Relaxed structures: Im-3m Li(100) on Fd-3m LaMg2(100)

13 cells of Li(100) on 4 of LaMg2(100), with [032] along [011]; the film is strained by −1.1% and −1.1% in the plane and +2.2% along its normal. The learned potential PET-MAD placed the film on the substrate, for up to three pairs of terminations. DFT then relaxed up to 6 Å on each side of the interface, with the rest of the substrate held and the rest of the film rigid, and the same atoms of each slab alone.

The interface (La24Li91Mg48), relaxed in r2SCAN+rVV10:
163
Lattice="12.3869 0 0 0 12.3869 0 0 0 38.4" pbc="T T F"
La 3.102 3.091 7.372
La 9.295 3.091 7.372
La 3.102 9.284 7.372
La 9.295 9.284 7.372
Mg 1.529 6.189 8.141
Mg 4.658 6.191 8.137
Mg 7.722 6.189 8.141
Mg 10.851 6.191 8.137
Mg 1.529 12.383 8.141
Mg 4.658 12.384 8.137
Mg 7.722 12.383 8.141
Mg 10.851 12.384 8.137
La 0 3.091 9.188
La 6.193 3.091 9.188
La 0 9.284 9.188
La 6.193 9.284 9.188
Mg 3.101 1.547 10.337
Mg 9.295 1.547 10.337
Mg 3.099 4.644 10.335
Mg 9.292 4.644 10.335
Mg 3.101 7.74 10.337
Mg 9.295 7.74 10.337
Mg 3.099 10.838 10.335
Mg 9.292 10.838 10.335
La 6.191 0.003 11.416
La 12.384 0.003 11.416
La 6.191 6.196 11.416
La 12.384 6.196 11.416
Mg 1.548 3.097 12.486
Mg 4.645 3.097 12.486
Mg 7.742 3.097 12.486
Mg 10.838 3.097 12.486
Mg 1.548 9.29 12.486
Mg 4.645 9.29 12.486
Mg 7.742 9.29 12.486
Mg 10.838 9.29 12.486
La 3.097 0 13.58
La 9.29 0 13.58
La 3.097 6.193 13.58
La 9.29 6.193 13.58
Mg 6.177 4.645 14.649
Mg 0.008 1.525 14.654
Mg 6.188 1.537 14.67
Mg 0.012 4.649 14.668
Mg 0.025 7.735 14.693
Mg 6.184 7.75 14.657
Mg 0.014 10.824 14.692
Mg 6.201 10.865 14.667
La 3.088 3.083 15.808
La 9.299 3.064 15.753
La 3.116 9.28 15.824
La 9.285 9.29 15.759
Mg 10.861 0 16.847
Mg 4.637 6.195 16.828
Mg 7.752 6.201 16.757
Mg 10.811 6.208 16.807
Mg 7.758 0.032 16.927
Mg 1.561 12.35 16.881
Mg 4.628 12.365 16.861
Mg 1.53 6.2 16.958
La 12.315 3.043 17.776
La 6.01 3.086 17.791
La 6.341 9.393 17.817
La 0.205 9.254 17.913
Mg 9.128 4.495 18.814
Mg 3.026 1.527 19.034
Mg 9.223 7.801 19.021
Mg 9.628 10.77 18.965
Mg 2.955 4.629 19.062
Mg 3.586 7.794 19.116
Mg 3.202 10.782 19.208
Mg 9.164 1.455 19.28
Li 6.409 6.086 19.307
Li 11.711 5.841 19.552
Li 0.063 0.048 19.722
Li 5.863 0.313 19.685
Li 1.327 7.109 20.592
Li 1.319 3.007 20.862
Li 7.151 3.59 20.885
Li 6.185 8.287 20.933
Li 7.645 10.87 20.892
Li 10.766 3.388 20.991
Li 11.103 9.008 20.963
Li 4.491 5.585 21.189
Li 8.767 6.036 21.182
Li 4.431 2.722 21.552
Li 1.277 9.954 21.629
Li 2.492 0.261 21.789
Li 4.876 10.735 21.787
Li 10.376 11.848 21.809
Li 7.697 1.136 22.078
Li 3.57 8.027 22.237
Li 8.589 8.661 22.279
Li 1.755 5.088 22.388
Li 11.253 6.498 22.365
Li 12.163 1.714 22.675
Li 6.622 5.953 22.865
Li 9.123 3.894 23.072
Li 5.083 0.542 23.825
Li 1.167 7.581 23.93
Li 7.857 11.096 23.945
Li 2.38 2.504 23.953
Li 6.536 3.3 23.958
Li 5.959 8.514 23.99
Li 10.881 9.365 23.952
Li 0.389 11.801 24.026
Li 11.854 4.331 24.082
Li 4.02 5.415 24.115
Li 3.097 10.317 24.126
Li 9.763 1.367 24.176
Li 9.001 6.531 24.268
Li 2.669 0.175 25.922
Li 7.433 1.128 25.922
Li 12.197 2.081 25.922
Li 4.574 3.034 25.922
Li 9.338 3.987 25.922
Li 1.716 4.939 25.922
Li 6.48 5.892 25.922
Li 11.244 6.845 25.922
Li 3.621 7.798 25.922
Li 8.386 8.751 25.922
Li 0.763 9.704 25.922
Li 5.527 10.656 25.922
Li 10.291 11.609 25.922
Li 5.048 0.654 27.642
Li 9.813 1.606 27.642
Li 2.19 2.559 27.642
Li 6.954 3.512 27.642
Li 11.718 4.465 27.642
Li 4.096 5.418 27.642
Li 8.86 6.371 27.642
Li 1.237 7.324 27.642
Li 6.001 8.276 27.642
Li 10.765 9.229 27.642
Li 3.143 10.182 27.642
Li 7.907 11.135 27.642
Li 0.284 12.088 27.642
Li 2.666 0.181 29.365
Li 7.43 1.134 29.365
Li 12.194 2.087 29.365
Li 4.572 3.04 29.365
Li 9.336 3.993 29.365
Li 1.713 4.945 29.365
Li 6.478 5.898 29.365
Li 11.242 6.851 29.365
Li 3.619 7.804 29.365
Li 8.383 8.757 29.365
Li 0.761 9.71 29.365
Li 5.525 10.662 29.365
Li 10.289 11.615 29.365
Li 5.046 0.659 31.252
Li 9.81 1.612 31.252
Li 2.187 2.565 31.252
Li 6.951 3.518 31.252
Li 11.715 4.471 31.252
Li 4.093 5.424 31.252
Li 8.857 6.376 31.252
Li 1.234 7.329 31.252
Li 5.998 8.282 31.252
Li 10.763 9.235 31.252
Li 3.14 10.188 31.252
Li 7.904 11.14 31.252
Li 0.281 12.093 31.252

The strained slab of Im-3m Li(100) alone (Li91), relaxed in r2SCAN+rVV10:
91
Lattice="12.3869 0 0 0 12.3869 0 0 0 24" pbc="T T F"
Li 5.047 0.654 6.67
Li 9.811 1.607 6.67
Li 2.188 2.559 6.67
Li 6.952 3.512 6.67
Li 11.716 4.465 6.67
Li 4.094 5.418 6.67
Li 8.858 6.371 6.67
Li 1.235 7.324 6.67
Li 5.999 8.276 6.67
Li 10.764 9.229 6.67
Li 3.141 10.182 6.67
Li 7.905 11.135 6.67
Li 0.282 12.088 6.67
Li 2.667 0.176 8.557
Li 7.431 1.128 8.557
Li 12.195 2.081 8.557
Li 4.573 3.034 8.557
Li 9.337 3.987 8.557
Li 1.714 4.94 8.557
Li 6.478 5.893 8.557
Li 11.242 6.845 8.557
Li 3.62 7.798 8.557
Li 8.384 8.751 8.557
Li 0.761 9.704 8.557
Li 5.526 10.657 8.557
Li 10.29 11.61 8.557
Li 5.05 0.649 10.281
Li 9.814 1.601 10.281
Li 2.192 2.554 10.281
Li 6.956 3.507 10.281
Li 11.72 4.46 10.281
Li 4.097 5.413 10.281
Li 8.861 6.366 10.281
Li 1.239 7.318 10.281
Li 6.003 8.271 10.281
Li 10.767 9.224 10.281
Li 3.144 10.177 10.281
Li 7.909 11.13 10.281
Li 0.286 12.083 10.281
Li 2.67 0.17 12
Li 7.434 1.123 12
Li 12.198 2.075 12
Li 4.575 3.028 12
Li 9.339 3.981 12
Li 1.717 4.934 12
Li 6.481 5.887 12
Li 11.245 6.84 12
Li 3.622 7.793 12
Li 8.386 8.745 12
Li 0.764 9.698 12
Li 5.528 10.651 12
Li 10.292 11.604 12
Li 5.049 0.648 13.72
Li 9.814 1.601 13.72
Li 2.191 2.554 13.72
Li 6.955 3.507 13.72
Li 11.719 4.46 13.72
Li 4.097 5.412 13.72
Li 8.861 6.365 13.72
Li 1.238 7.318 13.72
Li 6.002 8.271 13.72
Li 10.766 9.224 13.72
Li 3.144 10.177 13.72
Li 7.908 11.13 13.72
Li 0.285 12.082 13.72
Li 2.667 0.176 15.443
Li 7.431 1.129 15.443
Li 12.195 2.082 15.443
Li 4.573 3.034 15.443
Li 9.337 3.987 15.443
Li 1.714 4.94 15.443
Li 6.479 5.893 15.443
Li 11.243 6.846 15.443
Li 3.62 7.798 15.443
Li 8.384 8.751 15.443
Li 0.761 9.704 15.443
Li 5.526 10.657 15.443
Li 10.29 11.61 15.443
Li 5.047 0.654 17.33
Li 9.811 1.607 17.33
Li 2.188 2.56 17.33
Li 6.952 3.513 17.33
Li 11.716 4.465 17.33
Li 4.094 5.418 17.33
Li 8.858 6.371 17.33
Li 1.235 7.324 17.33
Li 5.999 8.277 17.33
Li 10.764 9.229 17.33
Li 3.141 10.182 17.33
Li 7.905 11.135 17.33
Li 0.282 12.088 17.33

The interface (La24Li91Mg48), relaxed in r2SCAN+rVV10:
163
Lattice="12.3869 0 0 0 12.3869 0 0 0 38.4" pbc="T T F"
Mg 4.965 6.186 7.072
Mg 11.158 6.186 7.072
Mg 4.965 12.379 7.072
Mg 11.158 12.379 7.072
La 0.02 3.088 8.085
La 6.214 3.088 8.085
La 0.02 9.282 8.085
La 6.214 9.282 8.085
Mg 3.111 1.541 8.994
Mg 9.304 1.541 8.994
Mg 3.111 4.647 8.994
Mg 9.304 4.647 8.994
Mg 3.111 7.735 8.994
Mg 9.304 7.735 8.994
Mg 3.111 10.841 8.994
Mg 9.304 10.841 8.994
La 6.163 0.003 10.056
La 12.356 0.003 10.056
La 6.163 6.196 10.056
La 12.356 6.196 10.056
Mg 1.559 3.096 11.189
Mg 4.645 3.097 11.196
Mg 7.752 3.096 11.189
Mg 10.838 3.097 11.196
Mg 1.559 9.29 11.189
Mg 4.645 9.291 11.196
Mg 7.752 9.29 11.189
Mg 10.838 9.291 11.196
La 3.091 -0.001 12.309
La 9.285 -0.001 12.309
La 3.091 6.192 12.309
La 9.285 6.192 12.309
Mg 0 1.548 13.343
Mg 6.193 1.548 13.343
Mg 0 4.645 13.343
Mg 6.193 4.645 13.343
Mg 0 7.742 13.343
Mg 6.193 7.742 13.343
Mg 0 10.838 13.343
Mg 6.193 10.838 13.343
La 3.085 3.111 14.487
La 9.248 3.117 14.499
La 3.054 9.276 14.543
La 9.286 9.275 14.526
Mg 1.586 0.012 15.498
Mg 4.668 12.37 15.548
Mg 10.844 12.379 15.528
Mg 1.541 6.203 15.583
Mg 4.63 6.223 15.578
Mg 7.752 6.231 15.564
Mg 10.823 6.204 15.572
Mg 7.753 12.355 15.554
La 0.023 3.103 16.619
La 6.243 3.106 16.553
La 0.057 9.319 16.678
La 6.223 9.303 16.714
Mg 9.285 1.548 17.675
Mg 3.17 1.592 17.693
Mg 3.1 4.624 17.753
Mg 9.266 4.62 17.758
Mg 9.377 10.845 17.848
Mg 3.133 10.857 17.755
Mg 2.994 7.738 17.939
Mg 9.345 7.79 17.902
La 0.115 0.214 18.561
La 12.297 5.987 18.674
La 6.222 6.266 18.668
La 6.186 12.264 18.73
Li 7.733 2.89 19.824
Mg 4.845 3.066 19.781
Mg 10.869 2.939 19.891
Mg 4.76 9.22 19.924
Mg 11.352 9.673 19.97
Li 1.663 3.077 20.159
Li 7.817 9.52 20.186
Li 3.399 0.281 20.416
Li 1.936 10.064 20.352
Li 9.368 0.302 20.469
Li 3.439 5.863 20.564
Li 8.765 5.34 20.673
Li 9.835 7.586 20.897
Li 0.929 7.505 21.247
Li 12.141 12.181 21.648
Li 11.545 5.034 21.751
Li 6.251 7.294 21.84
Li 6.163 4.506 22.007
Li 6.705 1.15 22.148
Li 5.416 10.667 22.415
Li 3.89 2.618 22.54
Li 9.202 3.241 22.506
Li 3.477 8.075 22.523
Li 9.807 10.831 22.462
Li 12.315 2.28 22.57
Li 1.746 4.876 22.804
Li 0.347 9.693 22.915
Li 2.381 12.288 22.895
Li 8.223 8.64 23.161
Li 11.024 7.179 23.302
Li 8.389 5.874 24
Li 9.668 1.128 24.214
Li 4.223 5.406 24.225
Li 7.578 11.199 24.433
Li 4.829 0.556 24.518
Li 6.737 3.184 24.491
Li 1.23 7.222 24.475
Li 2.96 10.067 24.537
Li 1.95 2.436 24.642
Li 11.457 4.335 24.566
Li 5.693 8.236 24.582
Li 12.376 12.072 24.595
Li 10.525 9.371 24.805
Li 2.452 0.078 26.314
Li 7.216 1.031 26.314
Li 11.98 1.984 26.314
Li 4.357 2.937 26.314
Li 9.121 3.889 26.314
Li 1.499 4.842 26.314
Li 6.263 5.795 26.314
Li 11.027 6.748 26.314
Li 3.404 7.701 26.314
Li 8.168 8.653 26.314
Li 0.546 9.606 26.314
Li 5.31 10.559 26.314
Li 10.074 11.512 26.314
Li 4.831 0.556 28.034
Li 9.596 1.509 28.034
Li 1.973 2.462 28.034
Li 6.737 3.415 28.034
Li 11.501 4.368 28.034
Li 3.879 5.321 28.034
Li 8.643 6.274 28.034
Li 1.02 7.226 28.034
Li 5.784 8.179 28.034
Li 10.548 9.132 28.034
Li 2.926 10.085 28.034
Li 7.69 11.038 28.034
Li 0.067 11.991 28.034
Li 2.449 0.084 29.757
Li 7.213 1.037 29.757
Li 11.977 1.99 29.757
Li 4.355 2.943 29.757
Li 9.119 3.895 29.757
Li 1.496 4.848 29.757
Li 6.261 5.801 29.757
Li 11.025 6.754 29.757
Li 3.402 7.707 29.757
Li 8.166 8.66 29.757
Li 0.543 9.612 29.757
Li 5.308 10.565 29.757
Li 10.072 11.518 29.757
Li 4.829 0.562 31.644
Li 9.593 1.515 31.644
Li 1.97 2.468 31.644
Li 6.734 3.421 31.644
Li 11.498 4.373 31.644
Li 3.876 5.326 31.644
Li 8.64 6.279 31.644
Li 1.017 7.232 31.644
Li 5.781 8.185 31.644
Li 10.546 9.138 31.644
Li 2.923 10.091 31.644
Li 7.687 11.043 31.644
Li 0.064 11.996 31.644

The interface (La24Li91Mg48), relaxed in r2SCAN+rVV10:
163
Lattice="12.3869 0 0 0 12.3869 0 0 0 38.4" pbc="T T F"
Mg 1.531 0.002 7.395
Mg 4.656 -0.001 7.396
Mg 7.725 0.002 7.395
Mg 10.85 -0.001 7.396
Mg 1.531 6.196 7.395
Mg 4.656 6.193 7.396
Mg 7.725 6.196 7.395
Mg 10.85 6.193 7.396
La 6.184 3.093 8.439
La 12.378 3.093 8.439
La 6.184 9.287 8.439
La 12.378 9.287 8.439
Mg 3.096 1.57 9.447
Mg 9.29 1.57 9.447
Mg 3.092 4.625 9.445
Mg 9.286 4.625 9.445
Mg 3.096 7.764 9.447
Mg 9.29 7.764 9.447
Mg 3.092 10.818 9.445
Mg 9.286 10.818 9.445
La 6.188 0.003 10.415
La 12.381 0.003 10.415
La 6.188 6.197 10.415
La 12.381 6.197 10.415
Mg 1.549 3.096 11.619
Mg 4.645 3.099 11.615
Mg 7.743 3.096 11.619
Mg 10.838 3.099 11.615
Mg 1.549 9.29 11.619
Mg 4.645 9.293 11.615
Mg 7.743 9.29 11.619
Mg 10.838 9.293 11.615
La 3.097 0 12.679
La 9.29 0 12.679
La 3.097 6.193 12.679
La 9.29 6.193 12.679
Mg 0 1.548 13.774
Mg 6.193 1.548 13.774
Mg 0 4.645 13.774
Mg 6.193 4.645 13.774
Mg 0 7.742 13.774
Mg 6.193 7.742 13.774
Mg 0 10.838 13.774
Mg 6.193 10.838 13.774
La 9.252 3.071 14.947
La 3.084 9.312 14.859
La 9.317 9.271 14.89
La 3.136 3.131 14.961
Mg 1.514 0.025 15.934
Mg 1.584 6.176 15.95
Mg 7.765 6.206 15.929
Mg 10.866 6.176 15.942
Mg 4.62 12.381 15.917
Mg 10.798 0.016 15.965
Mg 4.66 6.21 15.959
Mg 7.73 12.372 15.955
La 12.373 3.095 17.026
La 12.346 9.288 17.007
La 6.201 9.29 17.063
La 6.207 3.096 17.151
Mg 3.089 1.546 18.116
Mg 9.312 4.657 18.109
Mg 3.072 7.846 18.064
Mg 9.296 10.739 18.119
Mg 2.966 10.819 18.089
Mg 9.417 7.754 18.155
Mg 9.113 1.497 18.318
Mg 3.292 4.709 18.354
La 12.309 0.191 19.045
La 0.104 6.03 19.038
La 6.268 6.592 18.972
La 6.1 12.009 18.955
Li 1.578 3.131 20.098
Li 10.748 3.035 20.157
Li 1.217 9.415 20.201
Li 4.506 9.505 20.3
Li 4.599 2.512 20.429
Li 7.798 3.759 20.404
Li 7.895 9.045 20.428
Li 2.756 12.258 20.717
Li 9.712 6.228 20.779
Li 2.97 7.01 20.795
Li 9.499 11.701 20.794
Li 10.817 9.046 20.872
Li 7.531 1.244 21.154
Li 4.952 5.031 21.3
Li 2.494 4.697 22.261
Li 0.46 7.112 22.322
Li 6.887 10.848 22.255
Li 12.25 11.592 22.315
Li 9.932 1.53 22.409
Li 1.181 1.895 22.411
Li 11.584 4.31 22.353
Li 7.648 5.962 22.413
Li 5.443 7.953 22.417
Li 4.692 0.369 22.524
Li 2.634 9.834 22.539
Li 6.308 3.108 22.867
Li 8.019 8.532 23.803
Li 9.654 11.194 23.841
Li 8.912 3.751 23.921
Li 10.474 6.618 23.907
Li 3.711 2.709 24.013
Li 2.934 7.299 23.996
Li 7.103 0.697 24.109
Li 0.01 9.332 24.063
Li 5.539 5.549 24.173
Li 4.915 10.281 24.223
Li 2.096 12.181 24.16
Li 11.667 1.71 24.394
Li 0.961 4.599 24.425
Li 4.404 0.296 25.917
Li 9.169 1.249 25.917
Li 1.546 2.202 25.917
Li 6.31 3.155 25.917
Li 11.074 4.107 25.917
Li 3.452 5.06 25.917
Li 8.216 6.013 25.917
Li 0.593 6.966 25.917
Li 5.357 7.919 25.917
Li 10.121 8.872 25.917
Li 2.499 9.825 25.917
Li 7.263 10.777 25.917
Li 12.027 11.73 25.917
Li 6.784 0.775 27.637
Li 11.549 1.728 27.637
Li 3.926 2.68 27.637
Li 8.69 3.633 27.637
Li 1.067 4.586 27.637
Li 5.832 5.539 27.637
Li 10.596 6.492 27.637
Li 2.973 7.444 27.637
Li 7.737 8.397 27.637
Li 0.115 9.35 27.637
Li 4.879 10.303 27.637
Li 9.643 11.256 27.637
Li 2.02 12.209 27.637
Li 4.402 0.302 29.36
Li 9.166 1.255 29.36
Li 1.544 2.208 29.36
Li 6.308 3.161 29.36
Li 11.072 4.114 29.36
Li 3.449 5.066 29.36
Li 8.213 6.019 29.36
Li 0.591 6.972 29.36
Li 5.355 7.925 29.36
Li 10.119 8.878 29.36
Li 2.496 9.831 29.36
Li 7.261 10.783 29.36
Li 12.025 11.736 29.36
Li 6.782 0.78 31.246
Li 11.546 1.733 31.246
Li 3.923 2.686 31.246
Li 8.687 3.639 31.246
Li 1.065 4.592 31.246
Li 5.829 5.545 31.246
Li 10.593 6.497 31.246
Li 2.97 7.45 31.246
Li 7.734 8.403 31.246
Li 0.112 9.356 31.246
Li 4.876 10.309 31.246
Li 9.64 11.261 31.246
Li 2.017 12.214 31.246
